Relaxed structures: R-3 ScCl3(0001) on P-3m1 SnSe2(0001)

1 cell of ScCl3(0001) on 3 of SnSe2(0001), with [1-210] along [1-100]; the film is strained by +4.6% and +4.6% in the plane and −2.0% along its normal. The learned potential PET-MAD placed the film on the substrate, for up to three pairs of terminations. DFT then relaxed up to 6 Å on each side of the interface, with the rest of the substrate held and the rest of the film rigid, and the same atoms of each slab alone.

The interface (24 Cl, 8 Sc, 24 Se and 12 Sn atoms), relaxed in r2SCAN+rVV10:
68
Lattice="0 6.6416 0 -5.7518 -3.3208 0 0 0 60.48" pbc="T T F"
Se -3.827 -2.209 7.742
Se -5.744 1.112 7.742
Se -1.91 1.112 7.742
Sn -3.827 0.003 9.31
Sn -5.744 3.324 9.31
Sn -1.909 3.324 9.31
Se -5.747 -1.104 10.883
Se -1.912 -1.104 10.883
Se -3.83 2.217 10.883
Se -3.834 -2.214 13.916
Se -1.917 1.107 13.916
Se 0 4.428 13.916
Sn -3.834 0 15.492
Sn 0 0 15.492
Sn -1.917 3.321 15.492
Se -1.917 -1.107 17.067
Se -3.834 2.214 17.067
Se 0 2.214 17.067
Se -3.834 -2.214 20.137
Se -1.917 1.107 20.137
Se 0 4.428 20.137
Sn -3.834 0 21.712
Sn 0 0 21.712
Sn -1.917 3.321 21.712
Se -1.917 -1.107 23.288
Se -3.834 2.214 23.288
Se 0 2.214 23.288
Se -3.842 -2.216 26.324
Se -1.927 1.104 26.324
Se -0.008 4.427 26.323
Sn -3.845 0.001 27.896
Sn -0.006 -0.003 27.896
Sn -1.928 3.317 27.896
Se -1.927 -1.109 29.46
Se -3.844 2.212 29.477
Se -0.011 2.212 29.463
Cl -3.867 -0.245 32.617
Cl -0.251 0.131 32.62
Cl -1.733 3.454 32.618
Sc -1.951 -1.1 34.003
Sc -0.034 2.221 34.002
Cl -3.871 -1.957 35.387
Cl -1.734 0.991 35.387
Cl -0.251 4.307 35.388
Cl -3.696 0.128 38.398
Cl -2.159 3.434 38.398
Cl -0.038 6.436 38.398
Sc -1.963 -1.095 39.769
Sc -3.882 2.225 39.779
Cl -3.688 4.337 41.149
Cl -0.055 4.658 41.15
Cl -2.15 1.001 41.15
Cl -5.613 -3.193 44.151
Cl -4.076 0.113 44.151
Cl -1.955 3.116 44.152
Sc -3.88 2.226 45.522
Sc -0.047 2.225 45.532
Cl -4.067 -2.32 46.904
Cl -5.606 1.017 46.902
Cl -1.972 1.337 46.903
Cl -3.878 -0.239 49.946
Cl -0.263 0.133 49.946
Cl -1.745 3.457 49.945
Sc -1.963 -1.095 51.327
Sc -0.045 2.225 51.33
Cl -3.881 -1.939 52.722
Cl -1.728 0.982 52.725
Cl -0.279 4.3 52.724

The strained slab of R-3 ScCl3(0001) alone (24 Cl and 8 Sc atoms), relaxed in r2SCAN+rVV10:
32
Lattice="0 6.6416 0 -5.7518 -3.3208 0 0 0 33.6" pbc="T T F"
Cl -3.888 -0.26 6.726
Cl -0.288 0.144 6.726
Cl -1.738 3.468 6.726
Sc -1.972 -1.094 8.122
Sc -0.056 2.226 8.123
Cl -3.893 -1.947 9.509
Cl -1.756 0.995 9.505
Cl -0.272 4.31 9.508
Cl -3.703 0.13 12.547
Cl -2.166 3.436 12.547
Cl -0.045 6.439 12.547
Sc -1.97 -1.093 13.918
Sc -3.889 2.227 13.928
Cl -2.157 1.004 15.299
Cl -3.696 4.34 15.298
Cl -0.062 4.66 15.299
Cl -5.62 -3.191 18.3
Cl -4.083 0.116 18.3
Cl -1.962 3.118 18.301
Sc -3.887 2.228 19.672
Sc -0.055 2.227 19.681
Cl -4.074 -2.317 21.052
Cl -5.613 1.019 21.051
Cl -1.979 1.339 21.052
Cl -3.885 -0.237 24.095
Cl -0.271 0.135 24.095
Cl -1.753 3.46 24.095
Sc -1.971 -1.093 25.476
Sc -0.052 2.227 25.479
Cl -3.889 -1.936 26.871
Cl -1.736 0.985 26.874
Cl -0.286 4.303 26.873
